Relaxed structures: Fm-3m NbN(100) on Pm-3m BaZrO3(100)

2 cells of NbN(100) on 1 of BaZrO3(100), with [010] along [010]; the film is strained by −4.8% and −4.8% in the plane and +1.9% along its normal. The learned potential PET-MAD placed the film on the substrate, for up to three pairs of terminations. DFT then relaxed up to 6 Å on each side of the interface, with the rest of the substrate held and the rest of the film rigid, and the same atoms of each slab alone.

The interface (5 Ba, 12 N, 12 Nb, 15 O and 5 Zr atoms), relaxed in r2SCAN+rVV10:
49
Lattice="4.1947 0 0 0 4.1947 0 0 0 46.08" pbc="T T F"
O 2.089 2.092 6.69
Ba 0.007 0.002 6.84
Zr 2.098 2.097 8.731
O 4.193 2.091 8.757
O 2.095 4.192 8.757
O 2.097 2.096 10.882
Ba 0 4.194 10.904
O 2.097 0 12.971
O 0 2.097 12.971
Zr 2.097 2.097 12.971
Ba 0 0 15.069
O 2.097 2.097 15.069
O 2.097 0 17.166
O 0 2.097 17.166
Zr 2.097 2.097 17.166
Ba 0 0 19.263
O 2.097 2.097 19.263
O 0.002 2.095 21.364
Zr 2.1 2.098 21.35
O 2.099 4.194 21.364
O 2.104 2.095 23.448
Ba 0.002 0.003 23.497
Zr 2.099 2.098 25.516
O 0.005 2.095 25.578
O 2.092 4.194 25.578
N 2.109 2.096 27.663
N 4.181 4.191 27.761
Nb 0.012 2.094 27.932
Nb 2.081 4.193 27.932
Nb 2.088 2.094 29.869
Nb 4.19 4.191 29.956
N 4.185 2.094 30.224
N 2.096 4.191 30.224
N 2.09 2.095 32.16
N 0 4.191 32.283
Nb 4.186 2.093 32.619
Nb 2.098 4.192 32.618
Nb 2.095 2.094 34.732
N 4.192 2.093 34.734
N 2.095 4.19 34.734
Nb 4.193 4.191 34.732
N 2.098 2.092 36.931
N 0.001 4.189 36.931
Nb 0.001 2.093 37.211
Nb 2.098 4.191 37.211
Nb 2.106 2.089 39.143
Nb 0.009 4.187 39.143
N 0.009 2.091 39.476
N 2.106 4.188 39.476

The strained slab of Fm-3m NbN(100) alone (12 N and 12 Nb atoms), relaxed in r2SCAN+rVV10:
24
Lattice="4.1947 0 0 0 4.1947 0 0 0 25.6" pbc="T T F"
N 2.105 2.09 6.406
N 0.008 4.191 6.406
Nb 0.008 2.091 6.902
Nb 2.105 4.19 6.902
Nb 2.105 2.095 8.879
Nb 0.008 4.186 8.879
N 0.007 2.089 9.178
N 2.105 4.191 9.178
N 2.105 2.093 11.08
N 0.007 4.188 11.081
Nb 0.008 2.09 11.695
Nb 2.104 4.192 11.695
N 0.006 2.091 13.918
Nb 2.104 2.092 13.915
Nb 0.007 4.189 13.915
N 2.104 4.188 13.918
N 2.107 2.09 16.114
N 0.009 4.187 16.114
Nb 0.01 2.091 16.394
Nb 2.107 4.189 16.394
Nb 2.115 2.087 18.326
Nb 0.018 4.185 18.326
N 0.017 2.088 18.659
N 2.115 4.186 18.659

The interface (5 Ba, 12 N, 12 Nb, 15 O and 5 Zr atoms), relaxed in r2SCAN+rVV10:
49
Lattice="4.1947 0 0 0 4.1947 0 0 0 46.08" pbc="T T F"
O 0.002 2.095 6.664
Zr 2.095 2.093 6.692
O 2.101 4.192 6.665
Ba 4.193 4.192 8.599
O 2.1 2.096 8.675
O 0.001 2.095 10.785
Zr 2.095 2.096 10.794
O 2.1 4.194 10.787
Ba 0 0 12.87
O 2.097 2.097 12.87
O 2.097 0 14.967
O 0 2.097 14.967
Zr 2.097 2.097 14.967
Ba 0 0 17.064
O 2.097 2.097 17.064
O 2.097 0 19.162
O 0 2.097 19.162
Zr 2.097 2.097 19.162
Ba 0 0.001 21.229
O 2.098 2.097 21.259
O 2.097 0 23.334
O 0 2.097 23.334
Zr 2.097 2.099 23.381
Ba 4.193 0.009 25.236
O 2.099 2.09 25.469
N 0.002 2.087 27.595
N 2.1 4.185 27.596
Nb 2.099 2.088 27.724
Nb 0.003 4.183 28.27
Nb 0.002 2.089 30.088
Nb 2.099 4.186 30.088
N 2.1 2.087 30.43
N 0.002 4.187 30.449
N 0.003 2.09 32.288
N 2.099 4.184 32.288
Nb 2.1 2.087 32.881
Nb 0.002 4.187 32.888
Nb 0.002 2.088 35.123
N 2.099 2.087 35.125
N 0.001 4.185 35.125
Nb 2.099 4.186 35.123
N 0.004 2.086 37.322
N 2.102 4.184 37.322
Nb 2.102 2.088 37.602
Nb 0.005 4.185 37.602
Nb 0.013 2.084 39.534
Nb 2.11 4.181 39.534
N 2.11 2.085 39.867
N 0.013 4.183 39.867
